Relaxed structures: amorphous Zr73Ca19Co8

A learned potential made each cell by melting and quenching, and DFT then relaxed it at 0 K.

A cell of the glass, with its volume free (19 Ca, 8 Co and 73 Zr atoms), relaxed in r2SCAN:
100
Lattice="13.6309 0 0 0 13.6309 0 0 0 13.6309" pbc="T T T"
Zr 2.411 10.095 0.076
Ca 7.989 0.912 0.317
Zr 10.501 6.417 0.256
Zr 2.326 6.98 0.582
Zr 13.026 8.47 0.595
Ca 4.697 12.717 0.78
Ca 13.254 12.747 0.766
Zr 5.206 9.479 1.284
Zr 5.341 6.4 1.404
Co 9.822 8.263 1.715
Ca 10.177 12.549 1.975
Ca 5.384 2.661 2.465
Zr 8.118 9.893 2.455
Ca 12.773 2.685 2.628
Zr 8.204 6.613 2.707
Ca 2.308 0.27 2.781
Ca 9.422 3.407 2.832
Zr 1.193 10.462 2.838
Ca 2.319 4.467 2.922
Zr 11.398 6.304 3.107
Zr 11.658 9.56 3.069
Zr 0.402 7.46 3.155
Zr 3.24 8.028 3.167
Ca 6.676 12.79 3.697
Zr 5.963 8.292 4.015
Zr 4 10.803 4.149
Zr 5.598 5.481 4.569
Zr 12.532 13.138 4.61
Co 13.257 10.572 4.748
Zr 9.489 0.531 4.822
Zr 9.316 8.327 4.751
Zr 13.332 5.127 5.203
Zr 10.118 11.108 5.321
Zr 1.071 1.73 5.427
Zr 4.056 0.56 5.58
Ca 7.27 2.85 5.61
Zr 1.466 8.974 5.595
Zr 10.118 5.464 5.671
Zr 2.684 6.093 5.738
Zr 11.574 2.585 5.839
Zr 1.692 12.229 5.827
Zr 12.078 7.982 5.877
Zr 7.16 10.09 5.949
Zr 3.743 3.307 6.021
Co 10.747 13.259 6.536
Zr 7.388 7.134 6.665
Zr 4.479 8.464 6.755
Zr 4.639 11.687 6.925
Zr 7.603 12.842 7.035
Zr 12.701 11.006 7.102
Co 12.077 5.053 7.232
Co 0.475 6.48 7.191
Co 2.453 10.319 7.413
Zr 5.175 5.471 7.599
Zr 12.81 0.574 7.73
Zr 0.722 3.551 7.689
Zr 9.494 9.156 7.795
Zr 9.474 1.294 7.953
Zr 2.192 0.674 8.243
Ca 5.796 1.735 8.422
Ca 8.476 4.651 8.511
Zr 0.423 8.503 8.511
Zr 11.197 6.773 8.685
Zr 10.012 12.094 8.735
Zr 2.693 6.529 8.83
Zr 6.514 10.607 8.848
Zr 11.521 3.188 8.939
Zr 3.095 3.472 9.432
Zr 1.214 11.431 9.399
Zr 6.479 7.926 9.504
Zr 3.64 9.398 9.543
Zr 4.322 12.581 9.705
Zr 11.741 10.124 9.814
Zr 0.085 5.363 9.991
Co 10.694 1.014 10.29
Zr 0.369 2.303 10.42
Zr 7.514 13.056 10.375
Zr 12.62 13.117 10.565
Zr 8.755 9.877 10.835
Zr 8.709 2.29 10.893
Ca 5.823 4.99 10.958
Zr 8.861 6.842 10.989
Zr 10.847 4.826 11.198
Co 2.69 10.531 11.39
Zr 11.802 7.659 11.543
Zr 1.326 8.06 11.52
Zr 2.71 5.437 11.682
Zr 5.286 10.688 11.839
Ca 5.113 1.717 11.93
Zr 10.093 12.646 11.876
Ca 2.097 13.277 11.977
Zr 13.273 10.542 12.136
Zr 4.425 7.961 12.314
Ca 11.608 2.126 12.873
Zr 13.44 5.545 13.272
Zr 7.725 11.313 13.254
Ca 1.976 2.821 13.426
Zr 7.549 8.209 13.418
Zr 10.33 9.756 13.412
Ca 7.884 4.519 13.5

A cell of the glass, with its volume free (19 Ca, 8 Co and 73 Zr atoms), relaxed in r2SCAN:
100
Lattice="13.556 0 0 0 13.556 0 0 0 13.556" pbc="T T T"
Zr 6.09 9.918 0.047
Ca 1.301 7.341 0.414
Ca 2.724 10.941 0.387
Ca 0.874 0.522 0.587
Ca 2.537 3.759 0.843
Ca 8.456 4.582 1.02
Ca 6.945 1.572 1.116
Zr 11.41 5.885 1.162
Ca 5.086 6.415 1.225
Zr 8.006 7.821 1.308
Ca 11.691 9.149 1.317
Ca 11.192 2.329 1.456
Zr 8.413 10.911 1.814
Zr 5.48 12.035 2.241
Zr 3.823 1.202 2.288
Zr 4.235 9.235 2.722
Ca 11.777 12.146 2.658
Zr 5.167 3.519 3.347
Zr 0.362 3.968 3.307
Zr 2.547 6.436 3.361
Zr 13.039 6.735 3.384
Zr 1.232 9.371 3.362
Zr 8.583 13.385 3.364
Zr 9.983 7.6 3.533
Zr 0.315 0.993 3.767
Zr 2.736 12.343 3.835
Co 5.308 7.259 3.868
Zr 7.107 9.119 3.924
Zr 10.637 4.446 4.002
Zr 7.437 5.819 3.996
Co 0.306 11.932 4.283
Zr 5.652 0.449 4.61
Zr 8.032 2.742 4.668
Co 7.217 11.864 4.676
Zr 9.552 10.71 4.833
Zr 10.912 1.364 4.89
Zr 2.648 2.511 4.938
Zr 12.118 9.287 5.011
Zr 4.595 5.326 5.49
Co 0.652 7.956 5.511
Zr 5.076 10.986 5.467
Zr 3.482 8.354 5.598
Co 9.371 5.658 5.716
Zr 1.45 5.58 5.919
Zr 11.953 12.238 6.112
Co 3.645 13.525 6.148
Zr 13.118 3.017 6.186
Zr 11.872 6.323 6.179
Zr 1.137 10.68 6.161
Zr 6.459 7.728 6.437
Zr 8.693 13.377 6.4
Zr 1.063 0.227 6.541
Zr 5.419 2.55 6.524
Zr 9.453 8.066 6.554
Zr 10.072 3.414 6.849
Zr 7.358 4.937 7.244
Zr 7.695 10.499 7.441
Co 10.21 10.833 7.426
Zr 5.937 12.981 7.835
Zr 2.509 3.721 7.937
Zr 1.493 8.071 7.858
Zr 12.134 9.12 8.003
Zr 3.115 11.676 7.957
Zr 4.143 6.436 8.144
Zr 10.977 0.633 8.216
Zr 4.711 9.369 8.366
Zr 7.892 1.934 8.499
Zr 3.48 0.976 8.664
Zr 9.907 6.098 8.838
Zr 13.526 12.003 8.806
Ca 13.206 5.358 8.953
Zr 0.291 1.852 9.079
Zr 5.143 3.752 9.217
Zr 6.908 7.072 9.309
Zr 10.821 3.251 9.661
Zr 9.505 8.884 9.759
Zr 8.29 12.78 9.753
Zr 10.827 11.406 9.911
Zr 7.969 4.309 10.331
Ca 1.871 9.684 10.522
Zr 7.024 10.048 10.668
Zr 4.716 11.816 10.671
Zr 6.024 1.068 10.75
Ca 2.345 5.699 10.816
Zr 11.994 0.594 10.936
Zr 1.725 13.281 10.928
Zr 2.757 2.522 10.991
Ca 12.212 7.81 11.331
Zr 8.996 1.806 11.489
Ca 4.657 7.848 11.609
Zr 10.327 5.083 11.939
Zr 7.98 7.174 11.919
Ca 13.217 3.529 12.273
Ca 12.943 11.207 12.398
Ca 5.509 3.886 12.532
Zr 9.204 10.005 12.676
Zr 4.021 0.275 12.913
Zr 6.926 12.505 12.868
Co 9.964 7.343 13.249
Ca 10.083 13.059 13.407

A cell of the glass, with its volume free (19 Ca, 8 Co and 73 Zr atoms), relaxed in r2SCAN:
100
Lattice="13.6289 0 0 0 13.6289 0 0 0 13.6289" pbc="T T T"
Zr 2.366 2.23 0.259
Zr 13.107 3.629 0.455
Zr 0.669 7.694 0.532
Zr 5.976 11.839 0.551
Ca 8.521 7.401 0.736
Zr 9.047 10.935 0.801
Zr 8.059 0.286 1.072
Zr 7.556 3.976 1.185
Zr 12.603 11.585 1.188
Co 10.539 13.171 1.179
Zr 5.103 1.433 1.419
Co 10.446 4.102 1.406
Zr 11.68 6.194 1.402
Zr 2.71 10.408 1.477
Co 1.207 5.135 1.885
Zr 4.135 4.125 2.184
Zr 12.408 1.085 2.251
Zr 5.637 9.381 2.29
Zr 1.466 13.236 2.332
Zr 5.994 6.345 2.529
Zr 2.92 7.27 2.503
Zr 0.281 9.428 2.898
Co 10.486 10.951 2.914
Zr 9.459 2.418 2.979
Zr 1.248 2.897 3.13
Zr 4.393 12.483 3.234
Zr 10.933 8.466 3.303
Zr 7.461 11.481 3.289
Zr 12.076 4.026 3.49
Zr 9.161 5.646 3.542
Co 3.369 9.482 3.726
Zr 0.149 6.544 3.754
Zr 9.772 13.275 3.752
Zr 6.676 0.9 3.875
Zr 7.792 8.53 4.197
Zr 12.606 12.125 4.165
Zr 3.809 1.961 4.392
Zr 6.615 4.018 4.428
Zr 2.816 5.072 4.719
Co 11.465 6.298 4.75
Zr 1.957 11.212 4.782
Zr 11.722 1.592 5.17
Zr 5.066 7.297 5.239
Zr 1.039 0.542 5.303
Zr 5.166 10.393 5.258
Zr 2.108 8.088 5.428
Zr 9.933 10.648 5.445
Co 7.52 6.404 5.519
Zr 12.784 9.251 5.631
Zr 8.634 1.962 6.007
Zr 0.127 3.807 6.066
Zr 10.449 4.391 6.219
Zr 9.872 7.516 6.206
Zr 7.426 12.597 6.278
Zr 3.886 13.173 6.336
Co 9.914 13.142 6.376
Zr 5.875 1.808 6.66
Zr 4.79 4.62 6.815
Zr 12.86 6.596 6.805
Zr 12.166 12.572 7.061
Zr 2.788 2.385 7.199
Zr 7.628 4.697 7.432
Ca 7.171 9.015 7.524
Zr 1.339 12.199 7.684
Zr 10.888 1.676 7.933
Ca 2.043 5.824 8.031
Ca 3.416 9.643 8.076
Zr 0.257 1.437 8.281
Zr 12.406 4.323 8.673
Zr 8.059 0.786 8.931
Ca 12.974 9.357 8.969
Ca 9.744 11.376 8.991
Ca 5.673 12.315 9.078
Ca 5.433 6.627 9.524
Ca 9.776 6.784 9.58
Ca 5.526 2.998 9.705
Zr 9.433 3.449 9.799
Zr 13.107 12.747 10.02
Ca 2.632 0.197 10.324
Zr 10.558 0.639 10.551
Ca 2.031 3.583 10.607
Zr 12.483 2.777 11.049
Ca 2.171 7.722 11.028
Ca 12.926 6.108 11.479
Ca 7.685 9.424 11.51
Ca 4.318 10.566 11.726
Zr 7.471 5.19 11.757
Zr 8.154 12.911 11.867
Zr 5.446 0.484 12.194
Zr 7.734 2.321 12.218
Ca 0.779 10.758 12.244
Zr 11.049 12.245 12.417
Zr 10.118 4.698 12.589
Ca 11.326 8.933 12.846
Zr 13.517 0.494 12.968
Zr 5.014 3.67 12.989
Ca 4.942 7.315 13.228
Zr 10.583 1.795 13.419
Zr 2.274 5.254 13.468
Zr 3.083 12.996 13.572

A cell of the glass, with its volume free (19 Ca, 8 Co and 73 Zr atoms), relaxed in r2SCAN:
100
Lattice="13.6152 0 0 0 13.6152 0 0 0 13.6152" pbc="T T T"
Zr 11.328 4.345 0.26
Zr 3.071 2.909 0.478
Zr 12.156 7.602 0.601
Zr 6.888 6.624 0.716
Ca 7.791 13.365 0.747
Zr 0.741 5.252 0.797
Zr 3.711 5.795 0.798
Co 9.586 6.264 0.789
Co 6.157 2.049 1.105
Zr 8.257 3.562 1.098
Zr 0.182 10.542 1.143
Zr 3.339 10.773 1.144
Zr 1.619 8.13 1.307
Ca 10.463 11.093 1.415
Zr 4.661 0.044 1.757
Zr 13.353 13.355 2.098
Ca 6.546 9.797 2.267
Ca 10.326 1.261 2.457
Zr 13.122 3.092 2.52
Zr 5.381 3.979 2.471
Co 10.032 4.356 2.547
Zr 9.736 7.912 2.478
Co 2.125 12.239 2.611
Zr 2.116 1.203 2.934
Zr 11.974 5.843 2.974
Zr 2.414 4.303 3.404
Zr 8.055 5.724 3.457
Ca 4.392 7.269 3.699
Zr 12.349 8.878 3.7
Zr 1.006 6.907 3.953
Zr 7.686 2.929 4.247
Zr 1.841 9.868 4.164
Zr 4.001 12.019 4.154
Zr 4.97 1.44 4.307
Ca 7.3 12.755 4.268
Zr 10.787 3.296 4.731
Zr 13.164 1.415 4.846
Ca 11.299 12.261 4.75
Zr 1.154 12.74 5.136
Ca 9.099 9.505 5.428
Zr 13.394 4.44 5.631
Zr 10.515 6.318 5.557
Zr 5.086 4.07 5.742
Zr 2.322 2.46 5.853
Zr 9.151 1.053 6.157
Zr 2.635 5.517 6.178
Ca 5.298 9.699 6.192
Zr 13.347 7.255 6.577
Zr 13.359 10.25 6.554
Ca 7.044 6.594 6.664
Zr 3.965 0.086 6.827
Zr 8.934 3.915 6.921
Co 13.083 12.788 7.044
Zr 2.586 8.179 7.127
Zr 6.508 2.043 7.154
Zr 2.425 11.126 7.273
Zr 11.76 1.638 7.477
Ca 6.935 12.248 7.829
Zr 1.297 0.562 8.11
Zr 11.743 5.01 8.194
Ca 10.616 12.121 8.211
Ca 11.069 8.406 8.443
Zr 3.667 2.982 8.557
Zr 0.487 3.224 8.642
Zr 4.384 6.278 8.658
Zr 1.132 5.969 9.072
Zr 9.064 1.899 9.153
Zr 9.088 5.71 9.322
Zr 0.975 9.039 9.32
Ca 7.679 8.989 9.34
Zr 0.176 11.791 9.414
Zr 6.595 4.047 9.646
Zr 4.217 9.316 9.571
Zr 6.237 0.975 9.912
Ca 3.567 12.617 10.064
Co 2.883 7.498 10.304
Zr 12.59 0.95 10.366
Zr 10.796 3.525 10.777
Co 4.695 2.666 10.972
Zr 2.16 1.848 11.104
Zr 11.424 6.352 11.229
Zr 5.953 6.794 11.158
Ca 9.154 12.598 11.23
Co 1.003 13.172 11.276
Zr 3.058 4.969 11.418
Zr 13.597 4.317 11.507
Ca 12.024 9.832 11.495
Zr 7.955 2.224 12.001
Zr 0.794 7.24 12.033
Zr 1.779 10.395 11.989
Zr 8.558 5.428 12.209
Ca 5.799 10.964 12.287
Zr 3.824 8.15 12.63
Zr 5.044 0.902 12.681
Ca 8.908 8.677 12.662
Zr 5.727 4.094 12.839
Zr 12.6 12.684 12.84
Zr 10.757 1.403 12.884
Zr 0.018 1.934 13.346
Zr 2.043 13.241 13.502

A cell of the glass, with its volume free (19 Ca, 8 Co and 73 Zr atoms), relaxed in r2SCAN:
100
Lattice="13.5778 0 0 0 13.5778 0 0 0 13.5778" pbc="T T T"
Zr 1.984 10.199 0.081
Ca 9.367 11.134 0.148
Zr 13.33 5.703 0.221
Zr 0.516 2.731 0.315
Zr 10.878 3.877 0.285
Zr 5.401 3.379 0.812
Zr 12.405 8.836 0.784
Zr 8.112 4.988 1.115
Ca 6.556 0.272 1.184
Ca 7.318 8.308 1.314
Zr 1.33 13.202 1.327
Zr 1.648 7.523 1.819
Zr 9.309 1.787 1.933
Zr 12.239 1.117 2.012
Zr 2.394 4.385 2.161
Zr 5.033 5.928 2.152
Zr 4.061 8.958 2.26
Zr 0.435 10.425 2.558
Zr 3.724 1.608 2.759
Zr 12.672 4.11 2.843
Zr 10.266 6.14 2.884
Ca 10.926 12.17 2.995
Zr 10.088 9.041 3.35
Ca 7.342 11.177 3.319
Ca 3.726 11.995 3.308
Zr 7.06 3.374 3.382
Zr 0.939 1.947 3.48
Zr 12.858 7.453 3.538
Co 1.007 5.549 3.917
Zr 7.396 6.48 4.006
Zr 9.82 3.607 4.28
Co 12.211 9.89 4.275
Zr 3.335 6.617 4.516
Zr 5.962 0.812 4.572
Zr 2.089 9.193 4.61
Zr 4.343 3.73 4.713
Zr 8.851 0.507 4.911
Zr 5.42 8.896 4.85
Ca 0.296 12.572 4.883
Zr 11.764 1.464 5.099
Zr 12.17 4.619 5.813
Zr 1.493 3.818 5.874
Zr 11.015 7.546 5.92
Zr 8.252 8.706 6.03
Zr 10.505 10.815 5.979
Zr 0.755 6.78 6.244
Zr 6.822 3.229 6.282
Ca 3.143 1.034 6.354
Zr 13.372 9.646 6.431
Zr 7.248 11.628 6.408
Zr 5.733 6.201 6.505
Zr 8.738 5.632 6.591
Ca 3.888 11.257 6.942
Zr 9.609 2.434 7.091
Co 2.869 5.722 7.348
Zr 3.473 8.118 7.393
Zr 10.496 13.376 7.65
Zr 12.696 2.268 7.785
Zr 4.219 3.837 7.836
Co 12.336 7.066 8.021
Ca 6.783 0.642 8.183
Zr 6.347 8.984 8.255
Ca 0.287 12.754 8.332
Zr 10.745 4.854 8.617
Zr 0.182 4.955 8.552
Zr 11.767 9.998 8.759
Zr 8.845 10.916 8.802
Co 7.707 6.573 8.921
Zr 9.716 7.785 8.929
Co 6.353 11.403 8.891
Zr 7.571 4.084 9.015
Zr 0.746 8.285 9.065
Zr 5.333 6.506 9.437
Ca 1.827 2.433 9.935
Co 12.18 1.052 10.007
Zr 2.664 6.055 10.012
Zr 9.804 1.906 10.097
Ca 3.69 12.499 10.181
Zr 3.574 8.953 10.502
Zr 11.208 12.448 10.724
Zr 12.046 6.602 10.774
Ca 5.385 2.679 10.871
Zr 0.458 10.867 10.989
Zr 12.444 3.4 11.151
Zr 9.295 5.319 11.212
Co 0.662 5.256 11.317
Ca 7.546 8.828 11.265
Ca 7.609 13.046 11.285
Zr 11.198 9.45 11.545
Zr 0.11 0.359 11.909
Zr 0.91 7.934 12.061
Ca 6.199 5.763 12.263
Zr 8.21 2.711 12.721
Zr 2.685 4.648 12.743
Zr 10.757 0.896 12.944
Ca 3.458 0.971 13.077
Ca 5.14 10.872 13.133
Zr 3.716 7.545 13.194
Zr 10.221 7.065 13.455
Zr 12.608 11.767 13.568

A cell of the glass, with its volume free (19 Ca, 8 Co and 73 Zr atoms), relaxed in r2SCAN:
100
Lattice="13.6184 0 0 0 13.6184 0 0 0 13.6184" pbc="T T T"
Ca 10.84 8.582 0.026
Ca 8.527 4.045 0.184
Zr 2.054 8.364 0.32
Zr 13.46 6.58 0.748
Zr 11.568 2.639 0.832
Zr 5.027 4.789 0.766
Zr 4.423 10.22 0.765
Zr 2.832 2.789 1.135
Ca 5.828 1.31 1.247
Zr 1.379 11.389 1.325
Ca 7.697 11.408 1.597
Zr 4.8 7.491 1.679
Ca 7.986 7.57 1.802
Zr 13.522 0.582 1.92
Ca 11.428 11.595 1.876
Zr 0.25 3.685 2.26
Ca 10.95 5.638 2.446
Zr 2.243 5.973 2.584
Ca 9.157 0.805 2.689
Zr 4.343 12.105 2.759
Zr 2.508 0.558 3.249
Ca 13.075 8.459 3.368
Zr 2.808 9.094 3.366
Ca 7.294 4.263 3.668
Zr 5.741 9.62 3.719
Zr 3.597 3.624 3.891
Zr 5.417 0.961 4.409
Ca 0.733 11.6 4.644
Ca 11.095 3.067 4.729
Zr 4.353 6.671 4.69
Ca 9.526 10.221 4.83
Zr 0.735 2.332 4.905
Zr 6.81 12.245 4.909
Zr 0.301 5.517 5.067
Ca 7.493 7.4 5.654
Ca 11.521 13.339 5.741
Zr 3.75 12.243 5.81
Zr 7.87 1.82 6.145
Zr 3.358 1.713 6.189
Ca 10.793 6.191 6.234
Zr 5.427 3.915 6.321
Zr 4.208 9.362 6.311
Zr 1.939 7.821 6.374
Zr 2.589 4.696 6.702
Ca 12.388 9.106 6.871
Zr 6.914 10.447 7.14
Zr 0.984 0.057 7.345
Zr 5.772 0.113 7.495
Zr 13.351 3.467 7.529
Zr 8.733 12.896 7.5
Zr 8.022 4.429 7.552
Zr 4.99 6.741 7.677
Zr 1.659 10.744 8.013
Zr 10.376 2.17 8.069
Zr 0.303 6.404 8.331
Co 3.343 13.604 8.296
Zr 9.356 10.029 8.676
Zr 8.736 6.878 8.767
Zr 2.127 2.252 8.972
Zr 4.421 11.267 9.018
Zr 5.059 2.983 9.124
Ca 12.279 11.622 9.069
Zr 11.257 4.911 9.16
Co 0.329 8.79 9.334
Zr 7.733 1.565 9.382
Zr 2.948 8.427 9.404
Zr 6.533 8.742 9.664
Zr 13.004 1.245 9.862
Zr 3.067 5.285 9.915
Zr 11.414 8.079 10.082
Zr 7.36 11.844 10.118
Zr 6.25 5.635 10.243
Zr 10.061 13.519 10.177
Zr 8.789 4.107 10.448
Zr 4.792 0.343 10.521
Zr 1.762 13.096 10.5
Zr 0.203 4.182 10.642
Co 8.993 9.114 10.875
Co 5.169 10.196 11.229
Zr 11.032 2.562 11.442
Zr 0.614 7.252 11.371
Zr 3.165 2.59 11.72
Zr 8.68 6.916 11.76
Zr 2.815 10.58 11.81
Co 4.524 4.748 11.914
Zr 6.179 2.755 11.966
Ca 13.208 10.423 12.04
Zr 4.365 7.628 12.067
Zr 9.605 11.189 12.123
Zr 11.378 5.502 12.219
Zr 8.475 0.484 12.42
Zr 6.973 9.344 12.721
Zr 5.745 12.238 12.668
Zr 0.417 1.901 12.809
Zr 11.677 13.568 12.837
Co 6.417 6.498 12.927
Co 0.669 12.898 12.92
Zr 2.207 5.271 13.09
Co 13.184 4.363 13.283
Zr 2.898 13.483 13.566
